Relaxed surfaces of CsTa8Si2Te8 (P422)

Miller indices refer to the conventional cell with roughly a = 10.4 Å, c = 4.8 Å. A slab's termination, or an adsorbate's site, needn't be the most stable one. Unless it was free, the lattice is the bulk crystal's, which may come from another functional.

A (110) slab (3 Cs, 6 Si, 24 Ta and 24 Te atoms), relaxed in r2SCAN:
57
Lattice="4.833 0 0 0 14.9424 0 0 0 38.6585" pbc="T T F"
Te 3.624 1.514 8.034
Te 1.209 13.429 8.034
Ta 1.208 0.88 9.575
Ta 3.625 14.062 9.575
Te 1.208 3.686 10.175
Te 3.625 11.257 10.175
Ta 3.624 2.109 10.819
Ta 1.209 12.834 10.819
Si 0 0 11.677
Si 2.417 0 11.677
Cs 0 7.471 12.374
Ta 1.207 2.102 12.558
Ta 3.626 12.841 12.558
Te 3.618 3.671 13.214
Te 1.215 11.272 13.214
Ta 3.625 0.869 13.782
Ta 1.208 14.073 13.782
Te 1.209 1.513 15.357
Te 3.624 13.43 15.357
Te 1.223 5.94 15.666
Te 3.61 9.003 15.666
Ta 3.627 6.602 17.235
Ta 1.206 8.34 17.235
Te 3.623 3.796 17.811
Te 1.21 11.147 17.811
Ta 1.209 5.374 18.463
Ta 3.624 9.569 18.463
Cs 0 0 19.329
Si 0 7.471 19.329
Si 2.417 7.471 19.329
Ta 3.624 5.374 20.196
Ta 1.209 9.569 20.196
Te 1.21 3.796 20.847
Te 3.623 11.147 20.847
Ta 1.206 6.602 21.423
Ta 3.627 8.34 21.423
Te 3.61 5.94 22.993
Te 1.223 9.003 22.993
Te 3.624 1.513 23.301
Te 1.209 13.43 23.301
Ta 1.208 0.869 24.876
Ta 3.625 14.073 24.876
Te 1.215 3.671 25.444
Te 3.618 11.272 25.444
Ta 3.626 2.102 26.101
Ta 1.207 12.841 26.101
Cs 0 7.471 26.285
Si 0 0 26.982
Si 2.417 0 26.982
Ta 1.209 2.109 27.84
Ta 3.624 12.834 27.84
Te 3.625 3.686 28.483
Te 1.208 11.257 28.483
Ta 3.625 0.88 29.083
Ta 1.208 14.062 29.083
Te 1.209 1.514 30.625
Te 3.624 13.429 30.625

A (111) slab (3 Cs, 6 Si, 24 Ta and 24 Te atoms), relaxed in r2SCAN with the first 26 atoms held:
57
Lattice="11.6188 0 0 2.0104 11.4436 0 0 0 30.5148" pbc="T T F"
Ta 9.009 4.819 12.688
Te 5.707 9.582 13.037
Ta 4.177 4.647 13.101
Si 6.593 5.536 13.228
Te 2.761 7.108 13.419
Ta 7.886 7.762 13.355
Ta 6.881 3.032 13.769
Te 10.425 6.779 14.209
Te 1.753 3.446 14.282
Ta 5.3 7.195 14.718
Ta 4.295 2.466 15.129
Te 9.422 3.122 15.061
Si 5.588 4.692 15.257
Cs 12.402 10.413 15.257
Ta 8.003 5.58 15.385
Te 6.471 0.643 15.454
Ta 3.172 5.409 15.797
Te 7.478 8.253 16.233
Te 2.694 0.289 16.306
Ta 6.999 3.131 16.746
Te 3.697 7.894 17.095
Ta 2.166 2.959 17.159
Si 4.582 3.848 17.286
Ta 5.876 6.074 17.413
Te 12.369 5.42 17.477
Ta 4.87 1.344 17.827
Te 6.685 3.679 8.233
Ta 6.226 6.298 9.128
Si 8.597 7.253 9.154
Te 4.878 8.764 9.382
Ta 8.767 4.773 9.738
Te 3.771 5.174 10.195
Ta 7.342 8.813 10.742
Cs 1.306 1.443 10.83
Te 11.325 4.917 10.924
Ta 6.293 4.149 11.069
Te 8.517 2.363 11.34
Si 7.561 6.361 11.252
Ta 9.895 7.274 11.359
Ta 5.174 7.105 11.745
Te 9.478 9.913 12.197
Te 4.73 1.942 12.265
Te 8.428 5.031 18.317
Te 11.412 1.653 18.755
Ta 3.319 5.475 18.75
Ta 2.408 0.788 19.059
Te 7.378 1.281 19.173
Ta 5.958 3.854 19.412
Si 3.488 2.942 19.452
Ta 1.208 3.818 19.659
Cs 8.878 8.574 19.782
Te 5.488 6.599 20.294
Ta 4.998 1.441 20.648
Te 5.631 10.535 20.829
Ta 3.975 4.509 21.292
Te 1.535 5.705 21.617
Te 5.989 3.164 22.544

A (001) slab (3 Cs, 6 Si, 24 Ta and 24 Te atoms), relaxed in r2SCAN with the first 19 atoms held:
57
Lattice="10.5659 0 0 0 10.5659 0 0 0 29.6739" pbc="T T F"
Si 0 0 13.023
Ta 2.104 0.869 14.232
Te 6.903 1.525 14.228
Ta 9.697 2.104 14.232
Te 1.525 3.662 14.228
Te 9.041 6.903 14.228
Ta 0.869 8.462 14.232
Te 3.662 9.041 14.228
Ta 8.462 9.697 14.232
Si 0 0 15.44
Cs 5.283 5.283 15.44
Ta 8.462 0.869 16.647
Ta 0.869 2.104 16.647
Ta 9.697 8.462 16.647
Ta 2.104 9.697 16.647
Te 3.662 1.525 16.651
Te 9.041 3.662 16.651
Te 1.525 6.903 16.651
Te 6.903 9.041 16.651
Si 0 0 8.168
Te 6.996 1.554 9.381
Te 1.554 3.57 9.381
Te 9.012 6.996 9.381
Te 3.57 9.012 9.381
Ta 2.052 0.8 9.464
Ta 9.766 2.052 9.464
Ta 0.8 8.514 9.464
Ta 8.514 9.766 9.464
Cs 5.283 5.283 10.13
Si 0 0 10.675
Ta 8.466 0.891 11.815
Te 3.674 1.488 11.765
Ta 0.891 2.1 11.815
Te 9.078 3.674 11.765
Te 1.488 6.892 11.765
Ta 9.674 8.466 11.815
Te 6.892 9.078 11.765
Ta 2.1 9.674 11.815
Si 0 0 17.863
Ta 2.071 0.867 19.046
Te 6.833 1.532 19.032
Ta 9.699 2.071 19.046
Te 1.532 3.733 19.032
Te 9.034 6.833 19.032
Ta 0.867 8.495 19.046
Te 3.733 9.034 19.032
Ta 8.495 9.699 19.046
Si 0 0 20.475
Cs 5.283 5.283 20.758
Ta 8.396 0.879 21.227
Ta 0.879 2.17 21.227
Ta 9.686 8.396 21.227
Ta 2.17 9.686 21.227
Te 3.437 1.455 21.951
Te 9.111 3.437 21.951
Te 1.455 7.129 21.951
Te 7.129 9.111 21.951

A (221) slab (4 Cs, 8 Si, 32 Ta and 32 Te atoms), relaxed in r2SCAN with the first 49 atoms held:
76
Lattice="14.3203 0 0 6.5245 12.7476 0 0 0 32.5329" pbc="T T F"
Ta 14.854 1.35 12.387
Te 12.072 0.397 12.627
Ta 6.901 3.197 12.758
Te 13.707 3.925 12.852
Ta 5.271 0.759 13.262
Si 2.902 1.775 13.311
Ta 9.252 11.951 13.359
Te 16.911 5.884 13.77
Ta 6.339 11.611 13.864
Te 6.476 5.732 13.994
Te 18.546 9.57 14.101
Ta 4.36 3.69 14.235
Te 8.103 9.414 14.334
Ta 15.765 3.348 14.741
Si 1.271 0.777 14.789
Ta 13.224 1.794 14.836
Cs 11.694 7.151 14.789
Te 11.316 11.378 15.244
Ta 18.117 12.103 15.342
Te 6.418 2.153 15.476
Te 15.334 11.149 15.583
Ta 3.639 1.202 15.714
Te 10.445 1.93 15.808
Ta 8.533 11.511 16.218
Ta 5.99 9.956 16.315
Si 20.485 12.528 16.266
Te 13.649 3.889 16.725
Ta 17.397 9.616 16.819
Te 3.214 3.737 16.95
Te 15.284 7.575 17.057
Ta 1.098 1.695 17.191
Te 4.841 7.419 17.289
Ta 12.503 1.353 17.696
Cs 8.431 5.156 17.744
Si 18.854 11.53 17.744
Ta 16.486 12.547 17.792
Te 8.054 9.383 18.199
Ta 14.854 10.108 18.298
Te 3.156 0.158 18.432
Te 12.072 9.154 18.539
Ta 6.901 11.955 18.669
Te 13.707 12.682 18.763
Ta 5.271 9.516 19.174
Si 17.223 10.533 19.222
Ta 17.048 7.961 19.27
Te 10.387 1.894 19.681
Ta 14.135 7.621 19.775
Te 14.272 1.742 19.906
Ta 18.68 12.447 20.146
Te 4.697 1.195 8.161
Ta 3.605 3.257 9.547
Te 15.312 2.376 9.661
Te 3.275 5.965 9.667
Ta 6.033 1.242 10.564
Ta 3.131 0.883 10.957
Te 8.61 2.027 10.979
Te 7.553 11.568 11.118
Te 11.601 11.445 11.337
Cs 15.697 10.865 11.737
Si 4.677 2.866 11.757
Ta 2.212 3.764 11.898
Ta 4.61 5.309 11.983
Te 15.847 5.49 20.24
Si 15.614 9.542 20.637
Ta 15.738 12.102 20.649
Ta 13.286 10.521 20.664
Cs 4.125 2.784 20.852
Te 4.715 7.341 21.211
Te 6.417 10.903 21.383
Ta 17.943 9.944 21.64
Ta 16.272 7.587 22.069
Si 13.898 8.521 22.142
Te 13.621 12.556 22.579
Te 17.45 12.446 22.883
Ta 15.412 10.415 22.988
Te 17.387 8.9 24.272

A (211) slab (4 Cs, 8 Si, 32 Ta and 32 Te atoms), relaxed in r2SCAN with the first 46 atoms held:
76
Lattice="11.6188 0 0 -4.0207 13.7443 0 0 0 33.1862" pbc="T T F"
Te 7.412 10.341 12.483
Te 3.697 3.424 12.579
Cs -1.227 5.777 12.873
Si 2.572 12.649 12.873
Ta 2.284 10.097 13.095
Ta 4.988 11.837 13.256
Ta 0.156 12.124 13.601
Ta 8.003 0.836 13.835
Ta 3.172 1.121 14.178
Ta 5.876 2.861 14.339
Si 5.588 0.31 14.562
Te 0.751 2.614 14.947
Te 4.46 9.538 14.86
Te 5.468 5.638 15.239
Te -2.268 12.612 15.213
Ta 2.86 11.966 15.341
Ta 3.289 3.805 15.473
Te 8.414 3.161 15.605
Te 0.684 10.129 15.57
Te 5.401 13.152 15.862
Te 1.687 6.235 15.958
Si 4.582 1.715 16.251
Cs 8.382 8.588 16.251
Ta 0.274 12.908 16.474
Ta 6.999 0.904 16.635
Ta 2.166 1.19 16.979
Ta 5.993 3.646 17.213
Ta 1.161 3.932 17.556
Ta 3.865 5.672 17.717
Si 3.577 3.121 17.941
Te 2.45 12.349 18.239
Te -1.26 5.425 18.326
Te -0.257 1.679 18.592
Te 3.458 8.448 18.618
Ta 4.87 1.032 18.72
Ta 1.279 6.616 18.851
Te -1.326 12.939 18.949
Te 6.404 5.972 18.983
Te 7.412 2.218 19.24
Te -0.324 9.046 19.336
Si 2.572 4.526 19.63
Cs 6.371 11.398 19.63
Ta 2.284 1.974 19.853
Ta 4.988 3.715 20.014
Ta 0.156 4.001 20.358
Ta 3.983 6.457 20.592
Te 1.256 10.43 7.979
Te 5.663 13.286 8.298
Ta 3.219 12.128 8.852
Te 5.708 0.671 9.181
Cs 0.996 2.125 9.563
Ta 2.085 9.409 10.386
Ta 5.999 11.949 10.694
Ta 1.222 12.046 10.813
Ta 7.901 0.032 10.997
Si 3.698 11.133 11.049
Te -1.254 13.449 11.538
Te 3.107 7.183 11.601
Te 7.494 2.852 11.832
Te -0.28 9.733 11.821
Ta 5.305 0.983 12.091
Ta 4.816 9.263 12.164
Te 10.454 0.438 12.299
Ta -0.762 6.714 20.905
Ta 1.841 8.402 21.032
Si 1.601 5.89 21.267
Te 4.461 1.407 21.605
Te 9.429 4.549 21.945
Ta 2.869 3.845 22.116
Te 4.321 8.764 22.323
Te 0.668 2.077 22.381
Te 5.362 5.087 22.654
Si 0.56 7.372 22.986
Ta 0.317 4.838 23.156
Ta 2.947 6.507 23.306
Te 2.42 4.289 24.927
